Relaxed surfaces of NpNbC2 (R-3m)

Miller indices refer to the conventional cell with roughly a = 3.3 Å, c = 16.9 Å. A slab's termination, or an adsorbate's site, needn't be the most stable one. Unless it was free, the lattice is the bulk crystal's, which may come from another functional.

A (10-14) slab (20 C, 10 Nb and 10 Np atoms), relaxed in r2SCAN:
40
Lattice="3.2742 0 0 0 13.5908 0 0 0 24.8796" pbc="T T F"
Np 1.637 1.57 7.604
Np 1.637 8.366 7.604
C 0 3.453 7.779
C 0 6.534 7.781
C 0 10.248 7.779
C 0 13.33 7.781
Nb 1.637 5.024 7.937
Nb 1.637 11.82 7.937
C 1.637 5.013 9.982
C 1.637 11.808 9.982
C 1.637 1.367 10.088
Np 0 3.152 10.124
Nb 0 6.626 10.117
C 1.637 8.163 10.088
Np 0 9.947 10.124
Nb 0 13.421 10.117
C 0 6.551 12.33
C 0 13.346 12.33
Nb 1.637 1.335 12.44
Np 1.637 4.733 12.44
Nb 1.637 8.13 12.44
Np 1.637 11.528 12.44
C 0 2.915 12.55
C 0 9.71 12.55
C 1.637 1.303 14.791
Nb 0 2.839 14.763
Np 0 6.313 14.755
C 1.637 8.098 14.791
Nb 0 9.635 14.763
Np 0 13.109 14.755
C 1.637 4.453 14.898
C 1.637 11.248 14.898
Nb 1.637 4.441 16.942
Nb 1.637 11.236 16.942
C 0 2.931 17.099
C 0 6.013 17.101
C 0 9.726 17.099
C 0 12.808 17.101
Np 1.637 1.099 17.276
Np 1.637 7.895 17.276
